Relaxed structures: amorphous Si39Sb10Te51

A learned potential made each cell by melting and quenching, and DFT then relaxed it at 0 K.

A cell of the glass, with its volume free (10 Sb, 39 Si and 51 Te atoms), relaxed in r2SCAN+rVV10:
100
Lattice="15.0654 0 0 0 15.0654 0 0 0 15.0654" pbc="T T T"
Si 1.738 3.961 0.071
Te 4.371 0.798 0.309
Si 9.248 9.451 0.374
Sb 10.325 2.301 0.451
Si 1.245 13.307 0.709
Si 8.546 14.461 0.714
Te 7.297 7.876 0.88
Si 0.727 2.079 0.988
Sb 6.877 12.438 1.02
Si 11.583 12.035 1.138
Te 3.839 10.37 1.266
Si 2.177 0.277 1.467
Si 9.046 4.356 1.468
Te 13.371 5.082 1.664
Te 3.157 5.038 1.908
Te 6.689 3.657 2.062
Sb 1.89 8.588 2.292
Te 12.944 13.704 2.423
Te 10.248 10.406 2.523
Si 0.102 12.451 2.599
Te 9.57 0.663 2.656
Si 14.847 3.324 2.754
Te 14.633 10.041 3.064
Te 9.848 5.115 3.749
Si 2.599 0.055 3.761
Si 1.752 4.147 3.826
Te 5.095 14.481 3.799
Te 13.396 1.848 4.182
Si 7.416 4.644 4.275
Te 5.901 6.634 4.607
Te 1.222 13.244 4.762
Te 7.958 12.262 4.87
Te 4.426 10.393 5.061
Sb 2.652 2.201 5.275
Te 1.965 6.137 5.45
Si 5.507 12.647 5.482
Te 12.045 11.848 5.643
Si 0.13 2.114 5.949
Te 13.021 5.896 5.859
Te 9.177 8.389 5.927
Te 6.928 2.973 6.139
Te 11.107 14.296 6.502
Si 6.884 7.581 6.693
Si 14.32 4.038 7.009
Si 8.897 13.256 6.954
Si 5.555 9.45 7.135
Te 0.613 10.57 7.106
Te 10.202 4.358 7.456
Te 0.076 0.183 7.557
Si 1.089 5.242 7.67
Si 13.428 11.091 7.668
Si 5.592 12.994 7.807
Si 12.966 7.043 8.145
Te 7.33 14.814 8.117
Si 7.846 4.109 8.244
Si 9.915 9.17 8.164
Si 12.227 9.264 8.551
Si 6.528 10.987 8.607
Si 7.14 6.31 8.697
Te 3.741 9.032 8.847
Te 2.526 3.581 8.933
Te 9.041 11.51 8.948
Te 3.41 13.412 8.944
Te 13.071 3.103 9.022
Te 0.283 7.2 9.034
Te 12.982 12.932 9.388
Sb 11.378 5.58 9.711
Sb 0.449 1.841 9.824
Te 8.976 7.643 10.005
Te 7.393 2.546 10.182
Te 5.175 6.133 10.231
Si 5.345 10.252 10.506
Te 12.269 9.324 11.109
Si 4.267 12.242 11.056
Si 13.742 11.442 11.219
Te 0.889 10.247 11.499
Sb 1.772 5.696 11.678
Sb 6.248 4.217 12.108
Te 5.858 13.827 12.241
Te 1.596 14.401 12.22
Si 2.413 12.017 12.447
Te 6.166 9.123 12.482
Te 14.16 5.388 12.556
Te 8.842 5.121 12.747
Te 11.235 14.16 12.779
Te 2.777 3.349 12.96
Si 13.25 12.676 13.151
Te 3.026 7.591 13.46
Sb 8.38 11.343 13.816
Si 14.923 14.097 14.041
Te 8.034 1.303 14.162
Te 13.98 1.356 14.433
Te 10.93 7.686 14.646
Si 4.957 13.494 14.614
Te 13.055 10.692 14.672
Si 2.992 12.136 14.733
Sb 0.635 8.088 14.823
Si 10.1 13.081 14.752
Si 0.033 5.565 14.894
Si 8.926 6.181 15.058

A cell of the glass, with its volume free (10 Sb, 39 Si and 51 Te atoms), relaxed in r2SCAN+rVV10:
100
Lattice="14.9921 0 0 0 14.9921 0 0 0 14.9921" pbc="T T T"
Te 0.532 14.625 0.004
Si 0.03 5.68 0.09
Te 8.938 0.776 0.169
Si 12.738 5.152 0.318
Te 7.885 11.95 0.51
Sb 12.827 0.511 0.555
Te 4.956 5.375 0.74
Si 12.555 8.815 0.764
Si 2.808 11.23 0.912
Te 4.285 1.282 1.229
Si 14.817 9.02 1.484
Te 11.212 10.777 1.592
Te 11.378 6.778 1.697
Te 12.837 3.092 1.823
Te 4.464 9.583 1.784
Te 0.784 6.814 2.22
Si 5.143 3.383 2.329
Si 0.89 14.433 2.47
Te 7.606 3.576 2.868
Si 2.693 0.891 3.212
Te 1.965 12.123 3.206
Si 14.901 10.498 3.313
Sb 13.4 14.705 3.341
Sb 12.709 11.867 3.727
Te 1.624 3.068 3.903
Si 3.939 4.033 4.235
Te 3.924 6.565 4.338
Te 7.864 7.382 4.351
Te 10.57 3.876 4.629
Te 4.24 14.638 4.833
Te 11.007 8.575 5.129
Si 8.209 3.177 5.315
Te 0.133 9.185 5.441
Sb 8.493 9.916 5.631
Te 14.094 5.216 5.792
Te 8.453 0.745 5.947
Te 10.205 12.725 5.881
Te 4.946 9.78 6.197
Si 4.586 3.379 6.361
Si 12.857 9.69 6.53
Te 13.965 13.442 6.529
Si 7.167 6.512 6.58
Si 4.929 7.272 6.617
Si 11.706 4.787 6.7
Si 6.754 4.213 6.837
Si 4.499 1.07 6.896
Te 6.662 12.67 6.909
Sb 11.282 0.702 7.066
Te 14.78 1.694 7.151
Si 10.997 6.968 7.209
Si 12.13 11.857 7.151
Sb 2.106 11.878 7.374
Si 0.523 4.076 7.568
Si 2.893 4.377 7.69
Sb 6.674 0.212 8.242
Te 3.224 6.792 8.4
Si 5.504 11.019 8.385
Te 8.815 7.058 8.464
Te 12.829 8.125 8.537
Te 11.225 3.27 8.576
Si 0.375 13.149 8.643
Si 3.117 0.811 8.774
Si 0.846 0.413 9.063
Te 7.418 3.391 9.179
Si 3.619 11.997 9.334
Si 11.873 12.322 9.424
Si 3.276 3.022 9.555
Te 11.101 14.746 9.704
Te 14.91 5.023 9.833
Te 6.749 9.634 10.091
Te 10.15 10.642 10.152
Te 4.275 14.247 10.425
Te 14.101 11.92 10.501
Si 5.29 3.643 10.558
Si 1.482 3.39 10.999
Te 2.783 10.518 11.209
Te 0.382 1.157 11.434
Te 5.335 5.947 11.624
Te 7.52 13.71 11.797
Te 11.402 6.87 11.875
Si 6.73 11.31 12.013
Te 11.916 2.643 12.343
Si 10.522 10.672 12.65
Te 5.388 2.237 12.71
Sb 9.128 2.209 12.733
Si 4.579 11.017 12.921
Si 2.1 4.434 13.008
Te 1.073 6.747 13.018
Sb 12.621 9.105 13.123
Te 11.312 13.034 13.235
Si 4.398 4.468 13.442
Si 11.388 4.856 13.445
Si 8.28 10.419 13.537
Si 8.935 13.598 13.931
Te 7.505 8.111 14.046
Sb 4.719 8.649 14.124
Te 8.996 4.585 14.199
Te 3.913 12.95 14.435
Te 0.855 10.332 14.568
Te 0.914 3.335 14.927

A cell of the glass, with its volume free (10 Sb, 39 Si and 51 Te atoms), relaxed in r2SCAN+rVV10:
100
Lattice="14.7434 0 0 0 14.7434 0 0 0 14.7434" pbc="T T T"
Te 1.129 0.592 0.376
Te 10.669 8.011 0.64
Te 2.096 8.321 0.583
Si 8.881 0.16 0.907
Si 13.082 7.341 1.125
Te 6.928 5.741 1.301
Si 14.516 9.207 1.337
Sb 5.656 3.226 1.423
Si 4.824 12.195 1.761
Sb 12.727 0.227 1.997
Te 0.175 4.342 2.007
Te 4.611 14.678 2.012
Te 7.109 11.307 2.321
Te 10.641 4.662 2.413
Te 7.788 1.696 2.599
Si 10.342 13.982 2.599
Si 12.937 5.657 2.903
Te 10.659 11.492 2.888
Sb 1.708 2.309 3.45
Te 3.226 11.021 3.351
Te 14.296 13.185 3.614
Si 7.031 6.46 3.747
Te 4.908 7.837 3.844
Te 4.208 3.557 3.857
Sb 0.289 9.837 3.907
Si 6.595 9.672 4.227
Te 1.428 7.291 4.432
Te 8.695 8.265 4.414
Si 12.346 11.934 4.704
Si 9.823 4.207 4.764
Si 9.867 14.656 4.831
Te 7.299 4.258 5.036
Si 10.51 2.061 5.417
Te 13.238 6.04 5.39
Te 13.015 2.195 5.455
Te 12.685 9.557 5.488
Te 3.606 14.298 5.552
Te 7.49 14.448 5.692
Si 3.716 11.718 5.764
Si 11.418 13.478 6.21
Te 1.645 3.067 6.265
Te 5.998 10.808 6.44
Te 10.605 5.784 6.517
Si 12.947 0.291 7.136
Sb 1.719 7.995 7.16
Te 1.877 10.835 7.236
Si 2.252 0.839 7.277
Te 4.314 6.902 7.72
Te 9.706 2.035 7.935
Te 7.592 5.909 7.994
Si 8.476 14.462 8.01
Te 10.005 12.373 8.126
Te 0.32 14.235 8.294
Te 5.929 2.144 8.765
Si 11.993 1.357 8.994
Te 10.865 8.242 9.113
Si 3.528 1.487 9.17
Te 13.249 3.547 9.181
Si 8.571 7.292 9.72
Si 6.983 0.042 9.815
Te 5.338 12.919 9.837
Te 2.345 3.664 9.974
Si 3.624 5.899 9.974
Te 14.711 7.518 10.153
Te 7.395 9.608 10.323
Te 13.036 11.332 10.418
Si 10.772 12.528 10.705
Si 3.636 14.542 10.83
Si 11.462 0.081 10.923
Sb 9.461 3.674 10.945
Si 11.923 4.549 11.094
Si 11.472 6.875 11.172
Te 3.315 9.421 11.25
Si 2.149 7.165 11.356
Te 5.641 5.898 11.517
Te 1.794 13.121 11.522
Si 5.546 8.409 11.756
Si 9.287 6.933 11.948
Si 7.703 0.498 12.088
Si 9.862 1.371 12.077
Si 13.264 7.875 12.215
Te 13.479 0.188 12.436
Si 8.639 9.082 12.592
Si 12.819 10.129 12.646
Si 4.018 0.98 12.787
Sb 1.751 2.404 12.925
Te 6.158 2.351 12.886
Te 13.074 4.09 13.329
Te 8.834 4.947 13.384
Si 1.549 6.513 13.617
Sb 10.482 10.477 13.847
Si 13.953 6.397 13.876
Te 7.733 13.402 13.884
Te 6.513 9.08 13.991
Te 3.737 11.908 14.198
Te 3.021 4.544 14.279
Sb 14.425 11.288 14.377
Sb 12.242 13.301 14.416
Te 10.425 1.806 14.496
Si 3.387 14.357 14.584

A cell of the glass, with its volume free (10 Sb, 39 Si and 51 Te atoms), relaxed in r2SCAN+rVV10:
100
Lattice="15.0257 0 0 0 15.0257 0 0 0 15.0257" pbc="T T T"
Te 6.653 13.007 0.037
Te 4.165 2.92 0.241
Si 10.442 11.78 0.541
Si 12.787 12.226 0.504
Te 10.116 7.565 0.655
Te 10.054 4.114 0.917
Si 5.752 10.786 0.934
Si 12.388 0.685 0.969
Te 3.325 11.421 1.04
Si 10.031 0.567 1.139
Te 14.128 10.203 1.227
Si 6.267 3.652 1.406
Si 10.371 9.806 1.77
Te 6.31 6.092 2.075
Si 13.157 13.865 2.128
Te 9.433 13.359 2.367
Te 13.12 2.609 2.51
Te 0.602 13.731 2.498
Si 9.446 2.284 2.572
Te 2.285 7.465 2.864
Si 12.366 9.775 2.994
Te 6.996 1.974 3.161
Te 5.954 9.86 3.327
Te 9.853 7.056 3.404
Si 8.762 9.446 3.387
Sb 2.985 10.186 3.554
Si 4.315 6.224 3.669
Sb 1.182 1.135 3.806
Si 11.602 13.405 3.814
Te 12.649 7.542 4.074
Si 11.16 2.317 4.158
Te 3.742 3.824 4.243
Te 3.734 0.055 4.369
Si 11.846 11.275 4.754
Te 10.951 0.171 5.5
Te 9.507 10.562 5.534
Te 11.128 4.132 5.822
Te 5.236 7.317 5.754
Te 14.94 4.318 5.891
Te 14.721 0.185 6.063
Si 2.435 4.325 6.369
Sb 2.388 13.506 6.378
Te 13.598 11.603 6.457
Sb 7.939 2.819 6.552
Te 1.292 8.376 6.664
Te 4.728 11.781 6.712
Si 3.091 6.581 6.899
Te 6.862 0.101 6.953
Si 0.004 2.276 7.446
Si 2.272 2.498 7.988
Te 6.1 4.359 8.041
Si 3.017 0.269 8.261
Sb 12.888 9.215 8.41
Sb 9.306 1.219 8.499
Te 10.857 6.983 8.726
Si 3.518 11.088 8.763
Si 5.252 0.434 8.893
Si 2.028 9.338 8.891
Te 11.553 3.485 9.041
Te 10.726 10.939 9.036
Te 1.146 11.9 8.952
Te 7.545 12.256 9.249
Te 14.443 6.059 9.316
Te 3.768 6.852 9.335
Si 13.681 2.003 9.398
Te 7.246 8.321 9.642
Si 5.706 2.579 9.755
Si 9.715 8.783 9.924
Te 12.874 14.701 9.904
Si 2.068 3.288 10.202
Si 1.761 5.569 10.198
Sb 1.635 14.94 10.421
Te 7.94 2.001 10.825
Si 6.918 10.468 10.879
Si 1.134 8.958 11.049
Sb 6.216 14.182 10.999
Te 13.769 9.782 11.111
Sb 4.574 11.585 11.092
Si 14.98 2.902 11.172
Si 4.043 2.935 11.413
Si 13.873 4.938 11.551
Te 11.45 4.281 11.811
Sb 11.203 0.783 12.039
Te 10.056 13.176 11.983
Si 1.552 6.838 12.113
Te 3.672 0.574 12.326
Te 10.156 8.795 12.486
Te 2.457 10.471 12.627
Si 8.094 10.193 12.909
Te 7.14 4.964 12.999
Si 4.631 4.392 13.214
Te 3.798 6.822 13.289
Te 0.116 1.957 13.527
Te 13.99 13.066 13.494
Te 14.623 6.22 13.588
Si 13.167 0.426 13.768
Si 8.809 12.173 13.924
Te 8.493 0.984 14.165
Te 6.591 8.932 14.475
Si 7.926 3.422 14.819

A cell of the glass, with its volume free (10 Sb, 39 Si and 51 Te atoms), relaxed in r2SCAN+rVV10:
100
Lattice="14.9168 0 0 0 14.9168 0 0 0 14.9168" pbc="T T T"
Te 6.321 3.182 0.125
Te 8.39 14.688 0.062
Te 10.973 7.361 0.365
Si 7.132 6.727 0.616
Te 10.633 10.923 0.594
Te 6.549 9.171 1.006
Te 0.681 0.697 1.149
Si 3.035 1.579 1.07
Te 4.477 14.437 1.11
Te 13.689 4.749 1.223
Si 6.522 0.948 1.415
Si 5.488 5.234 1.431
Si 3.264 6.092 1.659
Si 9.088 6.296 1.923
Te 12.849 13.251 1.897
Si 2.009 9.745 2.154
Si 9.926 4.071 2.331
Te 14.567 8.869 2.298
Sb 9.882 13.022 2.351
Te 3.713 8.124 3.124
Si 3.273 2.544 3.208
Si 12.15 4.187 3.155
Te 1.852 4.638 3.22
Te 6.811 12.449 3.154
Si 6.936 1.49 3.657
Te 1.932 11.642 3.828
Te 6.19 5.304 3.854
Te 8.838 7.909 3.855
Sb 10.701 0.776 3.963
Si 8.947 2.693 3.986
Si 14.596 10.536 4.243
Si 13.175 12.401 4.227
Si 5.278 2.998 4.295
Sb 13.217 2.033 4.397
Te 12.462 6.283 4.496
Te 2.203 0.795 4.692
Si 6.463 14.367 4.731
Te 10.763 11.754 5.047
Si 10.116 6.304 5.37
Te 6.422 10.239 5.618
Si 9.132 4.177 5.793
Te 14.132 13.881 5.881
Si 10.194 14.096 5.993
Sb 4.212 14.308 6.186
Te 14.35 9.036 6.292
Si 7.918 13.923 6.485
Si 5.23 3.176 6.644
Te 13.039 3.097 6.992
Te 3.102 4.486 7.007
Sb 5.976 7.757 7.003
Si 7.419 11.77 7.329
Si 10.586 3.39 7.438
Te 3.229 8.408 7.428
Te 7.291 4.39 7.539
Te 10.27 7.458 7.584
Si 5.278 1.188 7.868
Si 7.524 0.463 8.286
Te 11.221 14.52 8.258
Te 1.211 0.251 8.4
Te 9.499 10.841 8.387
Si 0.077 10.099 8.505
Si 9.619 1.56 8.633
Te 2.234 11.383 8.642
Te 10.417 5.175 9.221
Te 5.776 12.077 9.249
Si 3.176 5.125 9.476
Te 13.429 11.807 9.522
Te 6.829 7.575 9.644
Si 2.776 7.477 9.721
Si 0.725 13.051 9.792
Sb 0.127 7.832 9.882
Si 4.389 1.762 10.016
Si 7.102 14.049 10.199
Si 2.027 1.718 10.298
Te 1.088 4.056 10.411
Te 13.401 1.136 10.535
Te 5.208 4.125 10.592
Sb 8.038 9.976 10.606
Te 9.492 2.269 11.097
Te 10.6 8.767 11.356
Te 9.042 13.142 11.593
Te 4.072 8.485 11.683
Te 5.471 0.285 11.778
Si 0.641 0.867 11.982
Si 11.883 2.435 12.022
Te 12.553 4.943 12.165
Te 1.107 13.354 12.293
Te 14.84 9.146 12.357
Te 7.712 6.333 13.109
Si 9.321 8.261 13.406
Si 2.193 8.734 13.37
Sb 7.186 12.394 13.583
Sb 0.296 2.544 13.94
Te 3.099 2.998 13.902
Te 11.897 1.347 14.305
Si 11.782 5.003 14.531
Si 8.435 10.19 14.533
Te 1.656 6.637 14.693
Sb 9.862 3.275 14.765
Te 2.709 10.729 14.847

A cell of the glass, with its volume free (10 Sb, 39 Si and 51 Te atoms), relaxed in r2SCAN+rVV10:
100
Lattice="14.866 0 0 0 14.866 0 0 0 14.866" pbc="T T T"
Te 4.88 0.198 0.305
Te 11.219 13.313 0.303
Te 10.329 5.726 0.428
Si 13.478 8.455 0.742
Te 8.051 2.512 0.832
Si 11.125 8.141 0.781
Te 1.304 2.499 0.976
Te 7.448 12.224 1.081
Sb 13.156 0.285 1.222
Si 1.839 9.806 1.193
Si 8.564 9.916 1.225
Te 0.041 6.464 1.448
Te 3.22 11.903 1.578
Sb 6.817 7.986 1.76
Te 4.776 4.801 1.894
Te 14.353 10.467 1.973
Si 9.405 13.608 1.959
Si 8.581 6.114 2.214
Si 7.183 4.266 2.48
Si 8.935 0.97 2.583
Te 3.012 8.194 2.784
Te 10.47 9.505 2.839
Sb 3.641 0.814 2.853
Sb 11.401 1.817 3.026
Te 12.132 6.341 3.574
Sb 13.954 13.769 3.715
Si 4.523 3.137 3.811
Sb 14.016 3.264 3.784
Sb 3.759 10.581 4.083
Si 9.729 6.004 4.276
Te 9.988 12.792 4.275
Si 6.804 8.361 4.396
Te 6.596 10.859 4.439
Te 5.618 14.41 4.492
Si 7.662 1.088 4.58
Si 6.767 3.244 4.593
Si 11.698 14.653 4.641
Te 0.508 1.038 4.87
Te 9.889 3.74 5.383
Te 4.953 7.177 5.523
Te 2.888 3.901 5.608
Te 0.505 7.212 5.555
Si 8.636 7.561 5.658
Si 13.072 6.249 5.886
Te 1.271 12.429 5.974
Sb 13.754 10.923 6.111
Te 13.529 3.814 6.456
Si 8.692 0.593 6.682
Te 10.242 9.235 6.743
Si 6.903 4.01 6.846
Te 11.233 0.591 7.003
Te 7.968 13.082 7.231
Si 0.018 8.901 7.333
Si 7.735 6.177 7.359
Si 4.624 4.044 7.499
Si 11.667 7.277 7.466
Te 4.198 12.964 8.113
Si 7.812 2.186 8.216
Si 1.986 11.748 8.325
Te 2.263 9.257 8.403
Sb 10.001 5.545 8.506
Te 5.965 9.565 8.546
Te 3.901 1.887 8.622
Te 12.808 11.895 8.567
Te 0.351 0.25 8.938
Si 6.371 7.121 9.027
Te 13.417 7.907 9.135
Te 4.165 5.836 9.218
Si 0.156 12.664 9.506
Si 6.081 1.351 9.706
Si 8.138 13.277 9.708
Te 11.756 3.104 9.876
Si 9.326 2.396 10.033
Te 9.245 11.177 10.509
Te 5.642 13.677 10.541
Si 9.273 0.149 10.867
Te 9.973 7.145 10.863
Si 7.057 9.895 10.87
Si 0.042 1.002 11.296
Te 1.21 3.199 11.495
Sb 7.275 7.368 11.499
Te 11.553 14.156 11.462
Si 12.665 1.544 11.65
Te 8.175 3.873 11.785
Si 0.306 12.152 11.816
Si 6.508 1.978 11.969
Te 2.483 10.846 12.181
Te 13.372 6.63 12.514
Te 13.076 10.902 12.513
Te 5.83 10.896 12.755
Te 7.77 14.837 12.939
Te 0.794 14.273 13.111
Te 2.627 6.821 13.201
Te 4.448 2.3 13.437
Si 14.159 8.847 13.435
Te 12.604 2.862 13.823
Si 0.259 3.456 13.837
Si 1.618 9.081 13.77
Si 0.404 5.779 13.92
Te 9.832 9.516 13.925
